Relaxed surfaces of Mg3Ga2Te4O18 (R32)

Miller indices refer to the conventional cell with roughly a = 8.8 Å, c = 13.7 Å. A slab's termination, or an adsorbate's site, needn't be the most stable one. Unless it was free, the lattice is the bulk crystal's, which may come from another functional.

A (0001) slab (6 Ga, 9 Mg, 54 O and 12 Te atoms), relaxed in r2SCAN with the first 30 atoms held:
81
Lattice="8.764 0 0 -4.382 7.5899 0 0 0 27.9553" pbc="T T F"
Mg 5.867 0.042 11.705
Mg 1.485 2.488 11.705
Mg 5.794 5.06 11.705
O -0.113 1.607 12.919
O -1.42 4.161 12.868
O 1.489 4.279 12.868
O -0.068 6.739 12.868
O 3.047 6.689 12.919
O -2.934 6.884 12.919
O 2.981 1.605 12.976
O 5.884 1.779 12.976
O 4.281 4.206 12.976
Ga 0 5.06 13.894
Te 0 0 13.978
Te 3.051 0 13.978
Te -1.525 2.642 13.978
Te 2.857 4.948 13.978
Ga 4.382 2.53 14.062
O 1.448 0.706 15.036
O 7.429 0.901 15.036
O -0.101 3.384 14.98
O 1.502 5.81 14.98
O -1.401 5.985 14.98
O 4.269 5.983 15.036
O 4.314 0.851 15.088
O 5.871 3.31 15.088
O 2.962 3.429 15.088
Mg 1.412 2.53 16.25
Mg -2.897 5.102 16.25
Mg 1.485 7.548 16.25
Mg 1.462 7.567 7.887
O -0.262 1.554 8.299
O 3.054 6.626 8.325
O -2.909 6.936 8.339
O 3.124 1.566 8.397
O 5.815 1.87 8.384
O 4.185 4.108 8.429
O -0.147 6.704 8.448
O -1.325 4.103 8.498
O 1.474 4.434 8.478
Te -1.556 7.511 9.447
Ga -4.357 7.587 9.382
Te -1.312 2.525 9.475
Te 4.354 2.539 9.461
Ga 0 5.045 9.543
Te 2.873 5.129 9.481
O 1.501 0.776 10.528
O 4.304 0.908 10.534
O 7.314 0.906 10.491
O 5.822 3.234 10.528
O 4.284 5.911 10.498
O -0.044 3.341 10.628
O 3.026 3.405 10.586
O 1.513 5.894 10.594
O -1.425 5.975 10.575
O 2.87 1.665 17.527
O 5.857 1.692 17.533
O 1.498 4.296 17.538
O -0.096 6.723 17.547
O -0.053 1.713 17.626
O 2.967 6.689 17.597
O -1.496 4.184 17.695
O 4.452 4.29 17.681
O -2.867 6.689 17.75
Te 2.908 0.12 18.617
Ga 4.382 2.493 18.553
Te 0.031 5.078 18.607
Te 2.982 5.106 18.626
Ga 8.729 0.008 18.694
Te 7.228 2.341 18.65
Mg 5.822 5.048 19.251
O 4.158 0.963 19.679
O 5.879 3.16 19.698
O -0.152 3.465 19.728
O 3.038 3.494 19.658
O 1.469 5.67 19.718
O -1.267 6.011 19.73
O 1.485 0.635 19.783
O 7.535 0.958 19.825
O 4.199 5.96 19.787
Mg 1.485 2.498 20.17

A (01-12) slab (6 Ga, 9 Mg, 54 O and 12 Te atoms), relaxed in r2SCAN:
81
Lattice="6.8015 0 0 0 8.764 0 0 0 31.6765" pbc="T T F"
O 2.368 7.607 6.719
Te 2.532 7.528 8.474
O 3.967 6.091 8.69
O 1.35 5.871 8.929
O 4.098 8.693 8.858
O 3.692 3.158 8.984
Ga 2.807 4.778 9.282
Mg 6.059 5.893 9.322
O 1.351 8.698 9.267
O 5.658 1.44 10.394
O 5.886 4.207 10.423
O 5.932 7.441 10.593
Te 4.42 3.001 10.738
Te 4.423 8.691 10.724
Mg 1.094 1.114 10.873
O 3.151 7.386 11.001
O 3.212 1.437 11.072
O 3.146 4.411 11.106
O 0.853 5.828 12.068
O 0.974 2.886 12.192
Ga 6.415 4.321 12.368
O 0.901 8.58 12.351
O 4.993 2.96 12.544
Mg 3.004 5.946 12.48
Te 6.431 7.199 12.546
O 5.021 8.649 12.605
O 5.138 5.831 12.679
O 2.684 1.453 13.901
Te 1.381 2.814 14.046
O 2.846 4.227 13.974
O 2.805 7.33 14.032
Mg 4.824 1.44 14.096
O 0.15 4.233 14.286
Ga 1.381 8.718 14.252
O 0.133 1.455 14.447
O 0.04 7.268 14.385
O 4.567 5.779 15.518
O 4.709 8.647 15.564
O 4.723 3 15.66
Te 3.336 4.325 15.838
Mg 6.737 5.726 15.838
Te 3.336 7.379 15.838
O 1.949 3 16.017
O 1.963 8.647 16.112
O 2.106 5.779 16.159
O 6.54 1.455 17.23
O 6.632 7.268 17.292
O 6.522 4.233 17.391
Ga 5.291 8.718 17.425
Mg 1.848 1.44 17.58
Te 5.291 2.814 17.63
O 3.867 7.33 17.644
O 3.826 4.227 17.702
O 3.988 1.453 17.775
O 1.534 5.831 18.997
O 1.68 2.96 19.132
Te 0.242 7.199 19.131
O 1.651 8.649 19.071
Mg 3.669 5.946 19.197
Ga 0.257 4.321 19.308
O 5.772 8.58 19.326
O 5.698 2.886 19.485
O 5.82 5.828 19.609
O 3.46 1.437 20.604
O 3.527 4.411 20.571
O 3.522 7.386 20.676
Mg 5.578 1.114 20.804
Te 2.252 3.001 20.938
Te 2.249 8.691 20.953
O 0.74 7.441 21.084
O 1.014 1.44 21.282
O 0.786 4.207 21.254
Ga 3.865 4.778 22.395
Mg 0.613 5.893 22.355
O 5.321 8.698 22.409
O 2.98 3.158 22.692
O 5.322 5.871 22.748
O 2.574 8.693 22.818
O 2.706 6.091 22.986
Te 4.14 7.528 23.202
O 4.304 7.607 24.958

A (0001) slab (6 Ga, 9 Mg, 54 O and 12 Te atoms), relaxed in r2SCAN with the first 27 atoms held:
81
Lattice="8.764 0 0 -4.382 7.5899 0 0 0 26.7927" pbc="T T F"
Mg 5.867 0.042 11.705
Mg 1.485 2.488 11.705
Mg 5.794 5.06 11.705
O -0.113 1.607 12.919
O -1.42 4.161 12.868
O 1.489 4.279 12.868
O -0.068 6.739 12.868
O 3.047 6.689 12.919
O -2.934 6.884 12.919
O 2.981 1.605 12.976
O 5.884 1.779 12.976
O 4.281 4.206 12.976
Ga 0 5.06 13.894
Te 0 0 13.978
Te 3.051 0 13.978
Te -1.525 2.642 13.978
Te 2.857 4.948 13.978
Ga 4.382 2.53 14.062
O 1.448 0.706 15.036
O 7.429 0.901 15.036
O -0.101 3.384 14.98
O 1.502 5.81 14.98
O -1.401 5.985 14.98
O 4.269 5.983 15.036
O 4.314 0.851 15.088
O 5.871 3.31 15.088
O 2.962 3.429 15.088
O -0.174 1.59 8.102
O -1.286 4.06 8.062
O 1.509 4.447 8.062
O 3.092 6.645 8.102
O -0.223 6.673 8.062
O -2.919 6.945 8.102
O 3.174 1.625 8.348
O 5.769 1.936 8.348
O 4.203 4.029 8.348
Mg 1.462 2.563 8.614
Mg -2.893 5.042 8.614
Mg 1.431 7.575 8.614
Ga 0 0 9.236
Te -1.371 2.548 9.215
Ga 0 5.06 9.157
Te 2.861 5.128 9.215
Te -1.49 7.504 9.215
Te 4.382 2.53 9.792
O 0.094 3.305 10.14
O -1.566 5.856 10.14
O 1.473 6.018 10.14
O 1.52 0.863 10.2
O 7.257 0.885 10.2
O 4.369 5.842 10.2
O 4.419 0.453 10.254
O 2.564 3.536 10.254
O 6.162 3.601 10.254
Mg 1.416 2.558 16.482
Mg -2.875 5.085 16.482
Mg 1.459 7.537 16.482
O 2.948 1.606 17.426
O 5.899 1.75 17.426
O 4.299 4.234 17.426
O -0.102 1.676 17.514
O -1.33 4.17 17.491
O 1.435 4.353 17.491
O -0.105 6.657 17.491
O 2.982 6.663 17.514
O -2.88 6.841 17.514
Ga 4.382 2.53 18.507
Te 2.857 0.076 18.601
Te 7.27 2.436 18.601
Te 0 5.06 18.648
Te 3.019 5.078 18.601
Ga 0 0 18.671
O 4.244 0.909 19.542
O 5.855 3.22 19.542
O 3.048 3.46 19.542
O -0.183 3.461 19.637
O 1.477 5.701 19.637
O -1.293 6.018 19.637
O 1.474 0.685 19.684
O 7.434 0.934 19.684
O 4.238 5.971 19.684

A (01-15) slab (8 Ga, 12 Mg, 72 O and 16 Te atoms), relaxed in r2SCAN with the first 47 atoms held:
108
Lattice="8.764 0 0 4.382 13.4415 0 0 0 26.9223" pbc="T T F"
Te 7.239 13.396 11.285
O 4.314 9.734 11.421
O 10.212 9.887 11.42
Ga 4.382 13.319 11.402
O 7.429 9.703 11.486
Mg 5.867 5.339 11.764
O 4.281 0.991 11.977
O 1.489 0.959 12.103
O 7.344 1.07 12.063
Te 8.764 10.909 12.178
Te 11.815 10.909 12.178
O 2.962 7.307 12.293
O 5.871 7.419 12.253
O 8.663 7.386 12.379
Mg 1.485 3.038 12.591
O 10.212 11.931 12.936
O 4.314 12.085 12.935
O 7.429 12.116 12.87
Ga 4.382 8.5 12.954
Te 7.239 8.423 13.071
O 4.269 4.921 13.205
O 10.266 5.102 13.2
O 7.363 4.938 13.259
Mg 5.794 0.617 13.461
O 5.884 9.574 13.723
O 11.745 9.738 13.664
O 8.651 9.755 13.718
Te 2.857 6.253 13.851
O 8.696 2.591 13.988
O 5.83 2.745 13.987
Ga 8.764 6.176 13.968
O 3.047 2.56 14.053
Mg 5.867 11.638 14.331
O 4.281 7.29 14.543
O 7.344 7.369 14.629
Te 4.382 3.767 14.744
Te 7.433 3.767 14.744
O 10.253 7.257 14.669
O 1.489 0.276 14.819
O 4.281 0.243 14.946
O 7.344 0.164 14.859
Mg 10.249 9.337 15.158
O 3.047 4.973 15.436
Ga 8.764 1.357 15.521
O 5.83 4.789 15.502
O 8.696 4.942 15.501
Te 2.857 1.28 15.638
O 7.627 8.386 6.724
O 5.986 6.281 7.98
O 8.613 5.91 8.087
Te 7.498 7.514 8.25
O 3.022 6.438 8.529
O 7.557 3.423 8.842
O 4.173 3.686 8.785
O 1.507 3.989 8.755
Mg 5.92 4.534 8.963
Ga 4.657 7.143 8.964
O 5.826 8.54 9.169
O 5.818 1.37 9.502
O 8.607 8.252 9.512
Te 8.737 4.741 9.622
O 3.01 0.96 9.739
Te 2.972 4.846 9.66
O 8.598 0.976 9.824
Mg 5.858 10.248 10.243
Ga 4.31 2.226 10.257
O 7.269 5.68 10.314
Te 7.259 2.09 10.419
O 4.537 5.813 10.384
O 10.153 5.796 10.521
O 8.554 11.976 10.652
O 11.842 11.993 10.705
O 5.881 12.213 10.655
Mg 9.915 7.784 10.883
O 5.904 3.387 11.018
O 8.726 3.45 11.1
O 2.986 3.583 11.092
Mg 5.625 6.853 15.854
O 10.27 11.26 15.927
O 7.268 11.188 16.046
O 4.471 11.292 15.99
O 7.487 2.659 16.241
O 4.141 2.658 16.303
O 1.491 2.369 16.387
O 5.812 8.883 16.51
Ga 8.767 12.443 16.51
Te 11.613 12.559 16.457
Mg 1.481 4.399 16.569
O 8.932 8.871 16.596
O 11.63 9 16.637
O 3.003 0.192 17.208
O 8.623 0.181 17.164
O 4.309 6.48 17.39
Te 4.331 9.835 17.371
Te 7.398 9.764 17.368
Mg 5.83 12.51 17.352
O 10.209 13.295 17.41
O 10.255 6.067 17.772
Ga 9.078 7.46 17.953
Mg 10.306 10.092 18.046
O 11.939 11.227 18.106
O 5.87 10.705 18.261
O 8.56 10.938 18.254
O 7.459 8.191 18.484
Te 3.144 7.057 18.666
O 4.228 8.731 18.909
O 10.405 8.31 18.958
O 3.304 6.199 20.199

A (10-14) slab (8 Ga, 12 Mg, 72 O and 16 Te atoms), relaxed in r2SCAN with the first 50 atoms held:
108
Lattice="8.764 0 0 0 11.0936 0 0 0 28.3044" pbc="T T F"
O 7.262 7.723 11.446
O 1.401 7.882 11.374
Mg 7.352 4.21 11.631
Te 1.331 9.756 11.631
Te 4.382 9.756 11.631
O 7.262 0.697 11.816
O 1.401 0.537 11.887
O 4.495 0.562 11.938
O 5.802 5.506 12.323
O 2.894 5.398 12.371
O 0.101 5.509 12.44
Mg 2.897 1.863 12.684
Te 5.907 7.346 12.713
Ga 0 7.483 12.744
O 2.934 9.547 12.885
O 0.068 9.435 12.992
O 5.717 9.368 12.966
O 1.335 3.221 13.405
O 4.45 3.154 13.379
O 7.316 3.043 13.485
Ga 4.382 5.106 13.627
Te 1.525 5.243 13.658
Mg 7.279 10.726 13.686
O 4.483 7.08 13.931
O 1.42 7.083 14.048
O 7.276 7.191 13.999
O 0.113 0.933 14.433
O 5.783 0.959 14.483
O 2.88 0.799 14.555
Te 0 2.833 14.74
Te 5.713 2.833 14.74
Mg 2.97 8.38 14.74
O 2.88 4.867 14.925
O 0.113 4.732 15.048
O 5.783 4.707 14.997
O 1.42 9.676 15.433
O 7.276 9.568 15.481
O 4.483 9.679 15.549
Te 1.525 0.423 15.823
Mg 7.279 6.033 15.794
Ga 4.382 0.559 15.853
O 7.316 2.623 15.995
O 1.335 2.444 16.075
O 4.45 2.512 16.101
O 0.068 7.324 16.489
O 5.717 7.391 16.515
O 2.934 7.213 16.595
Ga 0 9.276 16.737
Mg 2.897 3.802 16.796
Te 5.907 9.413 16.767
O 1.358 6.014 7.003
O 4.477 6.255 7.032
O 7.281 5.856 7.162
O 0.206 3.752 8.1
O 5.624 3.892 8.127
O 2.914 3.297 8.274
Te 0.077 5.833 8.292
Te 5.699 5.844 8.349
Mg 7.261 3.153 8.853
O 0.111 7.56 8.899
O 5.904 7.607 8.886
Mg 2.907 0.437 9.024
O 1.268 1.377 9.147
O 7.261 1.147 9.244
O 4.56 1.331 9.266
Te 1.511 3.296 9.481
Ga 4.339 3.487 9.498
O 7.353 5.216 9.608
Mg 7.417 8.59 9.666
O 1.413 5.243 9.76
O 4.397 5.412 9.763
O 0.117 10.095 10.221
O 2.934 9.978 10.337
O 5.695 10.147 10.267
Ga 0 0.96 10.524
Te 5.902 1.04 10.539
O 5.889 2.941 10.737
O 8.749 2.954 10.656
Mg 2.868 6.427 10.66
O 2.852 2.989 10.834
O 4.465 7.869 11.324
O 0.133 0.173 17.053
O 2.897 0.289 17.09
O 5.727 0.179 17.186
O 4.44 5.012 17.561
O 1.373 5.111 17.63
Mg 7.341 1.417 17.673
O 7.225 4.92 17.696
Te 4.384 6.935 17.894
Te 1.344 7.013 17.905
O 7.284 9.213 17.994
O 1.409 8.934 18.106
O 4.552 8.885 18.179
O 5.889 2.582 18.44
O 2.732 2.663 18.487
O 8.686 2.484 18.675
Mg 3.018 10.121 18.659
Te 5.879 4.485 19.007
Ga 8.714 4.846 19.094
O 2.918 6.928 19.099
Ga 4.344 2.064 19.338
O 5.567 6.437 19.292
O 0.179 6.703 19.311
O 3.685 0.481 19.835
Te 1.377 2.346 19.801
O 4.551 3.787 20.166
O 7.249 4.457 20.241
O 1.217 4.1 20.333

A (0001) slab (12 Ga, 18 Mg, 108 O and 24 Te atoms), relaxed in r2SCAN:
162
Lattice="8.764 0 0 0 15.1797 0 0 0 27.9553" pbc="T T F"
O 3.048 6.734 8.218
O 5.851 6.884 8.221
O 4.261 9.247 8.216
O 3.098 1.611 8.329
O 8.557 1.602 8.292
O 5.8 1.922 8.342
O 4.161 4.149 8.34
O 7.465 9.171 8.343
O 1.484 9.506 8.304
O 8.578 11.65 8.29
O 7.496 14.173 8.251
O 1.51 14.538 8.259
O 7.466 4.117 8.448
O 1.49 4.442 8.396
O 8.624 6.741 8.425
O 3.078 11.696 8.356
O 5.861 11.998 8.365
O 4.212 14.289 8.371
Mg 1.461 12.63 8.726
Mg 5.901 15.146 8.745
Mg 1.409 2.582 8.802
Ga 4.428 7.632 9.162
Te 2.862 5.334 9.347
Te 7.185 7.461 9.331
Te 3.075 10.046 9.338
Ga 8.75 15.159 9.322
Te 7.384 2.589 9.431
Te 4.366 2.651 9.412
Ga 8.746 5.186 9.444
Te 0.012 9.997 9.37
Ga 4.41 12.556 9.429
Te 7.254 12.631 9.369
Te 2.89 15.114 9.404
O 1.509 0.875 10.341
O 7.2 0.857 10.311
O 1.428 10.987 10.342
O 0.03 13.414 10.297
O 4.373 0.884 10.382
O 2.906 3.308 10.425
O 4.275 5.886 10.447
O 5.877 8.334 10.419
O 2.963 8.525 10.442
O 2.835 13.511 10.413
O 5.92 13.609 10.396
O 0.087 3.21 10.459
O 5.812 3.253 10.536
O 1.491 5.856 10.543
O 7.31 5.952 10.538
O 8.681 8.523 10.541
O 4.306 10.966 10.512
O 7.431 11.005 10.47
Mg 1.476 7.653 11.63
Mg 5.856 10.007 11.608
Mg 5.786 5.156 11.655
Mg 5.869 0.034 11.818
Mg 1.512 2.533 11.84
Mg 1.407 12.556 11.78
O 7.36 4.14 12.84
O 5.875 11.898 12.832
O 4.293 14.323 12.85
O 8.643 1.595 12.91
O 1.488 4.285 12.888
O 3.042 6.687 12.928
O 8.7 6.743 12.872
O 5.826 6.894 12.917
O 4.272 9.201 12.92
O 1.5 9.399 12.948
O 2.963 11.756 12.877
O 7.448 14.276 12.903
O 1.453 14.475 12.914
O 2.999 1.591 12.965
O 5.885 1.758 13.001
O 4.275 4.194 12.974
O 7.348 9.208 12.994
O 8.664 11.799 12.981
Ga 0.001 5.087 13.895
Ga 4.383 12.624 13.884
Te 0.001 0 13.978
Te 3.049 0 13.978
Te 7.234 2.661 13.983
Te 2.864 4.97 13.985
Te 4.384 7.59 13.978
Te 7.432 7.59 13.978
Te 2.864 10.209 13.97
Te 7.234 12.518 13.973
Ga 4.383 2.556 14.071
Ga 0.001 10.093 14.061
O 1.453 0.705 15.042
O 8.664 3.381 14.974
O 1.5 5.781 15.007
O 4.272 5.978 15.035
O 7.348 5.972 14.961
O 5.826 8.286 15.038
O 3.042 8.493 15.027
O 4.275 10.985 14.981
O 5.885 13.422 14.954
O 2.999 13.588 14.991
O 8.643 13.585 15.045
O 4.293 0.857 15.105
O 7.448 0.904 15.052
O 5.875 3.281 15.123
O 2.963 3.424 15.079
O 8.7 8.437 15.084
O 1.488 10.895 15.067
O 7.36 11.04 15.115
Mg 1.512 12.647 16.116
Mg 5.869 15.146 16.138
Mg 1.407 2.624 16.175
Mg 5.856 5.173 16.347
Mg 1.476 7.527 16.326
Mg 5.786 10.023 16.301
O 4.306 4.213 17.443
O 8.681 6.657 17.414
O 7.31 9.227 17.417
O 1.491 9.323 17.413
O 5.812 11.926 17.419
O 2.835 1.669 17.542
O 7.431 4.175 17.485
O 2.963 6.655 17.514
O 5.877 6.846 17.536
O 4.275 9.294 17.509
O 2.906 11.872 17.53
O 0.087 11.97 17.496
O 5.92 1.571 17.56
O 1.428 4.193 17.613
O 1.509 14.305 17.614
O 4.373 14.296 17.573
O 7.2 14.323 17.645
O 0.03 1.766 17.658
Ga 4.41 2.623 18.526
Ga 8.746 9.994 18.511
Te 4.366 12.529 18.543
Te 7.384 12.591 18.525
Ga 8.75 0.021 18.633
Te 2.89 0.065 18.551
Te 7.254 2.549 18.586
Te 3.075 5.134 18.617
Te 0.012 5.183 18.585
Te 7.185 7.719 18.624
Te 2.862 9.846 18.609
Ga 4.428 7.548 18.793
Mg 5.901 0.034 19.211
Mg 1.461 2.55 19.229
Mg 1.409 12.597 19.153
O 8.624 8.438 19.53
O 7.466 11.062 19.507
O 4.212 0.891 19.584
O 5.861 3.182 19.59
O 3.078 3.484 19.599
O 7.465 6.008 19.612
O 1.49 10.737 19.56
O 4.161 11.031 19.615
O 5.8 13.258 19.614
O 3.098 13.569 19.626
O 1.51 0.642 19.697
O 7.496 1.006 19.704
O 8.578 3.529 19.665
O 1.484 5.674 19.651
O 4.261 5.933 19.739
O 5.851 8.296 19.734
O 3.048 8.446 19.738
O 8.557 13.578 19.664
